Relaxed surfaces of Nb6Ti5ZnO26 (P2/m)

Miller indices refer to the conventional cell with roughly a = 12.8 Å, b = 7.6 Å, c = 10.4 Å, beta = 101.0°. A slab's termination, or an adsorbate's site, needn't be the most stable one. Unless it was free, the lattice is the bulk crystal's, which may come from another functional.

A (001) slab (12 Nb, 52 O, 10 Ti and 2 Zn atoms), relaxed in r2SCAN:
76
Lattice="7.5925 0 0 0 12.7476 0 0 0 23.2638" pbc="T T F"
O 0 8.183 7.356
O 1.998 10.776 7.425
O 5.595 10.776 7.425
O 1.924 1.975 7.528
O 5.669 1.975 7.528
O 1.936 5.95 7.523
O 5.656 5.95 7.523
O 3.796 8.313 7.491
O 0 4.262 7.559
O 3.796 4.293 7.588
O 0 12.537 7.559
O 3.796 12.454 7.64
Zn 0 10.164 7.685
Ti 1.863 0.121 7.904
Ti 5.729 0.121 7.904
Ti 1.908 3.766 7.913
Ti 5.685 3.766 7.913
Ti 3.796 6.41 7.872
Nb 0 6.455 7.903
Nb 3.796 10.218 7.86
O 1.871 0.074 9.708
O 5.722 0.074 9.708
O 1.896 3.825 9.694
O 5.697 3.825 9.694
O 0 6.503 9.686
O 3.796 6.462 9.659
O 0 10.209 9.652
O 3.796 10.208 9.699
Nb 0 10.186 11.413
Nb 1.892 0.096 11.624
Nb 5.701 0.096 11.624
O 1.905 1.961 11.632
O 5.687 1.961 11.632
Nb 1.892 3.826 11.639
Nb 5.701 3.826 11.639
O 0 4.32 11.616
O 3.796 4.318 11.624
O 1.912 5.995 11.626
O 5.68 5.995 11.626
Nb 3.796 6.469 11.573
O 0 8.335 11.632
O 3.796 8.335 11.632
O 1.912 10.675 11.638
O 5.68 10.675 11.638
O 0 12.35 11.648
O 3.796 12.352 11.64
Nb 3.796 10.201 11.691
Nb 0 6.484 11.851
O 1.896 0.097 13.57
O 5.697 0.097 13.57
O 1.871 3.849 13.556
O 5.722 3.849 13.556
O 0 6.461 13.612
O 3.796 6.462 13.565
O 0 10.167 13.578
O 3.796 10.208 13.604
Ti 1.908 0.156 15.35
Ti 5.685 0.156 15.35
Ti 1.863 3.801 15.359
Ti 5.729 3.801 15.359
Nb 3.796 6.452 15.403
Nb 0 10.215 15.361
Ti 3.796 10.26 15.392
O 3.796 4.216 15.624
Zn 0 6.506 15.579
O 1.924 1.948 15.735
O 5.669 1.948 15.735
O 0 4.133 15.704
O 1.936 10.72 15.74
O 5.656 10.72 15.74
O 0 12.408 15.705
O 3.796 12.377 15.675
O 1.998 5.894 15.839
O 5.595 5.894 15.839
O 3.796 8.357 15.772
O 0 8.487 15.908

A (001) slab with NH3 added as an adsorbate (3 H, 1 N, 12 Nb, 52 O, 10 Ti and 2 Zn atoms), relaxed in r2SCAN with the first 48 atoms held:
80
Lattice="7.5925 0 0 0 12.7476 0 0 0 23.2638" pbc="T T F"
O 0 8.183 6.106
O 3.796 8.313 6.241
O 1.998 10.776 6.175
O 5.595 10.776 6.175
O 1.924 1.975 6.278
O 5.669 1.975 6.278
O 0 4.262 6.309
O 3.796 4.293 6.338
O 1.936 5.95 6.273
O 5.656 5.95 6.273
O 0 12.537 6.309
Zn 0 10.164 6.435
O 3.796 12.454 6.39
Ti 3.796 6.41 6.622
Nb 3.796 10.218 6.61
Ti 1.863 0.121 6.654
Ti 5.729 0.121 6.654
Ti 1.908 3.766 6.663
Ti 5.685 3.766 6.663
Nb 0 6.455 6.653
O 1.896 3.825 8.444
O 5.697 3.825 8.444
O 0 6.503 8.436
O 3.796 6.462 8.409
O 0 10.209 8.402
O 3.796 10.208 8.449
O 1.871 0.074 8.458
O 5.722 0.074 8.458
Nb 0 10.186 10.163
Nb 3.796 6.469 10.323
Nb 1.892 0.096 10.374
Nb 5.701 0.096 10.374
O 1.905 1.961 10.382
O 5.687 1.961 10.382
Nb 1.892 3.826 10.389
Nb 5.701 3.826 10.389
O 0 4.32 10.366
O 3.796 4.318 10.374
O 1.912 5.995 10.376
O 5.68 5.995 10.376
O 0 8.335 10.382
O 3.796 8.335 10.382
Nb 3.796 10.201 10.441
O 1.912 10.675 10.388
O 5.68 10.675 10.388
O 0 12.35 10.398
O 3.796 12.352 10.39
Nb 0 6.484 10.601
O 1.896 0.104 12.321
O 5.697 0.104 12.321
O 1.872 3.835 12.308
O 5.72 3.836 12.308
O 3.796 6.457 12.323
O 0 10.159 12.339
O 3.796 10.228 12.346
O 7.592 6.475 12.359
Ti 1.922 0.164 14.102
Ti 5.671 0.165 14.102
Ti 1.844 3.802 14.104
Ti 5.746 3.805 14.104
Nb 0 10.246 14.118
Ti 3.796 10.251 14.134
Nb 3.796 6.423 14.202
Zn 0.001 6.586 14.295
O 3.795 4.253 14.443
O 3.796 12.396 14.434
O 1.95 1.946 14.502
O 5.642 1.945 14.502
O 0 4.033 14.481
O 1.937 5.875 14.514
O 5.654 5.874 14.515
O 3.795 8.386 14.487
O 1.94 10.731 14.5
O 5.652 10.731 14.5
O 0 12.407 14.468
O 7.591 8.526 14.728
N 3.793 6.504 16.577
H 2.964 6.979 16.912
H 4.609 6.999 16.915
H 3.804 5.566 16.959

A (001) slab with NH3 added as an adsorbate (3 H, 1 N, 12 Nb, 52 O, 10 Ti and 2 Zn atoms), relaxed in r2SCAN with the first 48 atoms held:
80
Lattice="7.5925 0 0 0 12.7476 0 0 0 23.2638" pbc="T T F"
O 0 8.183 6.106
O 3.796 8.313 6.241
O 1.998 10.776 6.175
O 5.595 10.776 6.175
O 1.924 1.975 6.278
O 5.669 1.975 6.278
O 0 4.262 6.309
O 3.796 4.293 6.338
O 1.936 5.95 6.273
O 5.656 5.95 6.273
O 0 12.537 6.309
Zn 0 10.164 6.435
O 3.796 12.454 6.39
Ti 3.796 6.41 6.622
Nb 3.796 10.218 6.61
Ti 1.863 0.121 6.654
Ti 5.729 0.121 6.654
Ti 1.908 3.766 6.663
Ti 5.685 3.766 6.663
Nb 0 6.455 6.653
O 1.896 3.825 8.444
O 5.697 3.825 8.444
O 0 6.503 8.436
O 3.796 6.462 8.409
O 0 10.209 8.402
O 3.796 10.208 8.449
O 1.871 0.074 8.458
O 5.722 0.074 8.458
Nb 0 10.186 10.163
Nb 3.796 6.469 10.323
Nb 1.892 0.096 10.374
Nb 5.701 0.096 10.374
O 1.905 1.961 10.382
O 5.687 1.961 10.382
Nb 1.892 3.826 10.389
Nb 5.701 3.826 10.389
O 0 4.32 10.366
O 3.796 4.318 10.374
O 1.912 5.995 10.376
O 5.68 5.995 10.376
O 0 8.335 10.382
O 3.796 8.335 10.382
Nb 3.796 10.201 10.441
O 1.912 10.675 10.388
O 5.68 10.675 10.388
O 0 12.35 10.398
O 3.796 12.352 10.39
Nb 0 6.484 10.601
O 1.891 0.118 12.321
O 5.701 0.118 12.321
O 1.868 3.846 12.31
O 5.725 3.846 12.31
O 3.796 6.426 12.303
O 0 10.153 12.316
O 0 6.471 12.366
O 3.797 10.217 12.356
Ti 1.903 0.17 14.094
Ti 5.688 0.17 14.094
Ti 1.859 3.804 14.111
Ti 5.734 3.804 14.111
Nb 3.796 6.431 14.139
Nb 0 10.235 14.093
Ti 3.797 10.285 14.203
Zn 0 6.531 14.323
O 3.796 4.208 14.384
O 3.797 12.394 14.438
O 1.924 1.953 14.508
O 5.668 1.953 14.508
O 0 4.117 14.467
O 3.796 8.309 14.474
O 1.914 10.757 14.459
O 5.68 10.756 14.461
O 0 12.428 14.466
O 1.987 5.89 14.598
O 5.605 5.89 14.598
O 0.001 8.518 14.705
N 3.794 10.161 16.476
H 2.979 9.637 16.771
H 4.622 9.662 16.777
H 3.778 11.07 16.921

A (001) slab with NH3 added as an adsorbate (3 H, 1 N, 12 Nb, 52 O, 10 Ti and 2 Zn atoms), relaxed in r2SCAN with the first 48 atoms held:
80
Lattice="7.5925 0 0 0 12.7476 0 0 0 23.2638" pbc="T T F"
O 0 8.183 6.106
O 3.796 8.313 6.241
O 1.998 10.776 6.175
O 5.595 10.776 6.175
O 1.924 1.975 6.278
O 5.669 1.975 6.278
O 0 4.262 6.309
O 3.796 4.293 6.338
O 1.936 5.95 6.273
O 5.656 5.95 6.273
O 0 12.537 6.309
Zn 0 10.164 6.435
O 3.796 12.454 6.39
Ti 3.796 6.41 6.622
Nb 3.796 10.218 6.61
Ti 1.863 0.121 6.654
Ti 5.729 0.121 6.654
Ti 1.908 3.766 6.663
Ti 5.685 3.766 6.663
Nb 0 6.455 6.653
O 1.896 3.825 8.444
O 5.697 3.825 8.444
O 0 6.503 8.436
O 3.796 6.462 8.409
O 0 10.209 8.402
O 3.796 10.208 8.449
O 1.871 0.074 8.458
O 5.722 0.074 8.458
Nb 0 10.186 10.163
Nb 3.796 6.469 10.323
Nb 1.892 0.096 10.374
Nb 5.701 0.096 10.374
O 1.905 1.961 10.382
O 5.687 1.961 10.382
Nb 1.892 3.826 10.389
Nb 5.701 3.826 10.389
O 0 4.32 10.366
O 3.796 4.318 10.374
O 1.912 5.995 10.376
O 5.68 5.995 10.376
O 0 8.335 10.382
O 3.796 8.335 10.382
Nb 3.796 10.201 10.441
O 1.912 10.675 10.388
O 5.68 10.675 10.388
O 0 12.35 10.398
O 3.796 12.352 10.39
Nb 0 6.484 10.601
O 1.898 0.103 12.321
O 5.695 0.102 12.32
O 1.862 3.837 12.302
O 5.73 3.837 12.302
O 3.797 6.458 12.303
O 0 10.195 12.305
O 0 6.47 12.377
O 3.796 10.205 12.358
Ti 1.919 0.158 14.101
Ti 5.674 0.158 14.101
Ti 1.865 3.781 14.102
Ti 5.727 3.781 14.102
Nb 3.796 6.441 14.137
Nb 0 10.275 14.088
Ti 3.797 10.259 14.141
O 3.796 4.154 14.366
Zn 0 6.553 14.412
O 3.797 12.38 14.433
O 1.941 1.933 14.51
O 5.651 1.933 14.509
O 0 4.048 14.483
O 3.796 8.352 14.538
O 1.944 10.742 14.491
O 5.648 10.74 14.49
O 0 12.424 14.471
O 2.037 5.853 14.582
O 5.556 5.853 14.583
O 0.001 8.574 14.667
N 0.001 6.337 16.509
H 0.002 5.347 16.722
H 0.826 6.765 16.909
H 6.771 6.765 16.912
